Relaxed surfaces of ErSF (P4/nmm)

Miller indices refer to the conventional cell with roughly a = 3.7 Å, c = 6.8 Å. A slab's termination, or an adsorbate's site, needn't be the most stable one. Unless it was free, the lattice is the bulk crystal's, which may come from another functional.

A (211) slab (14 Er, 14 F and 14 S atoms), relaxed in r2SCAN:
42
Lattice="7.7146 0 0 3.5882 7.5052 0 0 0 26.6669" pbc="T T F"
F 3.391 4.662 7.592
Er 4.66 6.374 7.957
S 7.085 5.397 8.162
F 10.318 7.284 8.248
S 2.313 1.133 8.503
Er 8.398 7.437 9.284
Er 2.655 3.661 9.37
S 5.124 2.555 9.832
F 8.248 2.985 9.869
F 9.088 5.378 10.406
S 4.332 5.765 10.373
Er 6.829 4.497 10.761
Er 0.913 1.009 10.979
F 6.399 0.213 11.242
S 6.959 7.251 11.535
S 2.571 2.941 11.971
F 7.249 2.513 12.135
Er 5.051 1.745 12.497
Er 10.358 5.67 12.528
F 8.18 4.851 12.929
S 5.18 4.448 13.123
S 0.74 0.099 13.544
F 9.044 7.2 13.738
Er 6.865 6.381 14.139
Er 8.584 2.801 14.17
F 6.386 2.033 14.531
S 3.349 1.605 14.696
S 2.55 4.801 15.132
F 7.236 4.333 15.425
Er 5.008 3.537 15.688
Er 6.806 0.049 15.906
S 5.177 6.286 16.294
F 8.135 6.674 16.26
F 5.387 1.561 16.798
S 8.511 1.991 16.835
Er 3.266 0.885 17.297
Er 8.825 4.614 17.383
S 3.607 3.413 18.164
F 6.906 4.767 18.419
S 10.138 6.655 18.505
Er 4.849 5.677 18.71
F 6.118 7.389 19.075

A (001) slab (4 Er, 4 F and 4 S atoms), relaxed in r2SCAN:
12
Lattice="3.7203 0 0 0 3.7203 0 0 0 26.8367" pbc="T T F"
S 2.79 2.79 7.554
Er 0.93 0.93 8.528
F 2.79 0.93 10.043
F 0.93 2.79 10.043
Er 2.79 2.79 11.564
S 0.93 0.93 12.438
S 2.79 2.79 14.399
Er 0.93 0.93 15.272
F 2.79 0.93 16.794
F 0.93 2.79 16.794
Er 2.79 2.79 18.309
S 0.93 0.93 19.283

A (111) slab (10 Er, 10 F and 10 S atoms), relaxed in r2SCAN:
30
Lattice="5.2613 0 0 2.6307 7.2522 0 0 0 26.4303" pbc="T T F"
S 2.631 1.77 7.742
Er 5.261 1.044 7.987
F 3.841 6.369 8.368
F 6.681 6.369 8.368
S 5.261 3.638 8.645
Er 2.631 4.426 9
Er 5.261 7.175 10.003
S 5.261 0.832 10.529
F 3.932 5.345 10.767
F 6.591 5.345 10.767
S 2.631 2.631 11.071
Er 5.261 3.46 11.416
Er 2.631 6.287 12.592
S 5.261 7.094 12.827
F 3.938 4.389 13.215
F 6.584 4.389 13.215
S 5.261 1.685 13.603
Er 2.631 2.492 13.839
Er 5.261 5.319 15.014
S 2.631 6.148 15.359
F 1.329 3.434 15.663
F 3.932 3.434 15.663
S 2.631 0.695 15.902
Er 5.261 1.604 16.427
Er 2.631 4.353 17.43
S 5.261 5.141 17.786
F 1.42 2.41 18.062
F 3.841 2.41 18.062
Er 2.631 0.483 18.443
S 2.631 7.009 18.688

A (100) slab (8 Er, 8 F and 8 S atoms), relaxed in r2SCAN:
24
Lattice="3.7203 0 0 0 6.7583 0 0 0 28.3011" pbc="T T F"
F 0.93 1.376 6.757
S 2.79 4.529 7.552
Er 2.79 1.952 7.722
F 2.79 0.088 9.334
Er 0.93 5.17 9.412
S 0.93 2.425 9.607
F 0.93 0.008 11.324
S 2.79 4.384 11.35
Er 2.79 1.498 11.4
F 2.79 0.003 13.221
S 0.93 2.396 13.233
Er 0.93 5.226 13.19
Er 2.79 1.533 15.111
S 2.79 4.363 15.068
F 0.93 6.755 15.08
Er 0.93 5.261 16.901
S 0.93 2.375 16.951
F 2.79 6.75 16.977
S 2.79 4.334 18.694
Er 2.79 1.588 18.889
F 0.93 6.67 18.967
Er 0.93 4.807 20.579
S 0.93 2.229 20.749
F 2.79 5.382 21.544

A (212) slab (14 Er, 14 F and 14 S atoms), relaxed in r2SCAN:
42
Lattice="7.7146 0 0 -1.7941 8.1231 0 0 0 25.848" pbc="T T F"
S -0.901 7.079 7.588
F 3.727 7.129 8.1
Er 6.946 0.908 8.307
F 4.678 1.282 8.803
S 6.714 3.557 8.968
Er 1.413 7.7 8.981
S 1.616 1.664 9.304
Er 5.136 5.753 9.392
F 3.678 3.929 9.578
F 2.609 6.109 10.127
Er 1.458 4.087 10.431
S 6.673 0.135 10.726
S -0.209 6.326 10.74
Er 4.997 2.448 10.858
F 3.673 0.38 11.085
F 2.785 2.755 11.817
Er 1.41 0.746 11.902
S 4.886 4.937 12.068
S -0.23 2.931 12.249
F 1.9 5.111 12.535
Er 3.215 7.094 12.502
Er -0.344 5.467 13.346
F 0.97 7.45 13.313
S 4.894 1.507 13.599
S 5.699 7.624 13.78
Er 3.255 3.692 13.946
F 1.88 1.683 14.031
F 0.992 4.058 14.763
Er -0.332 1.99 14.99
S 5.706 4.303 15.122
S 3.079 6.235 15.108
Er 3.206 0.351 15.417
F 0.262 6.452 15.721
F 0.987 0.509 16.27
S 3.048 2.774 16.544
Er 5.449 6.808 16.456
S 5.665 0.881 16.88
Er 1.458 4.861 16.867
F -0.013 3.156 17.045
Er 5.433 3.53 17.541
F -0.857 5.432 17.748
S 3.771 5.482 18.26

A (201) slab (12 Er, 12 F and 12 S atoms), relaxed in r2SCAN with the first 14 atoms held:
36
Lattice="3.7203 0 0 0 14.0192 0 0 0 26.0408" pbc="T T F"
F 0.93 5.776 11.227
F 2.79 12.785 11.227
Er 0.93 0.237 11.632
S 2.79 8.089 11.864
S 0.93 2.969 12.384
Er 2.79 10.82 12.615
F 2.79 5.282 13.02
F 0.93 12.291 13.02
Er 0.93 6.753 13.425
S 2.79 0.585 13.657
S 0.93 9.485 14.177
Er 2.79 3.317 14.409
F 0.93 4.788 14.814
F 2.79 11.798 14.814
F 2.79 1.662 6.825
Er 0.93 1.816 7.96
S 2.79 8.94 8.08
F 0.93 12.246 8.101
S 0.93 4.143 8.745
Er 2.79 11.31 8.884
F 2.79 6.394 9.549
S 2.79 1.116 9.777
Er 0.93 7.796 9.756
S 0.93 10.489 10.615
Er 2.79 4.465 10.7
Er 0.93 13.109 15.34
S 2.79 7.084 15.426
S 0.93 2.438 16.263
Er 2.79 9.778 16.285
F 0.93 11.179 16.492
Er 0.93 6.263 17.157
S 2.79 13.431 17.296
F 2.79 5.327 17.94
S 0.93 8.633 17.961
Er 2.79 1.738 18.081
F 0.93 1.892 19.216
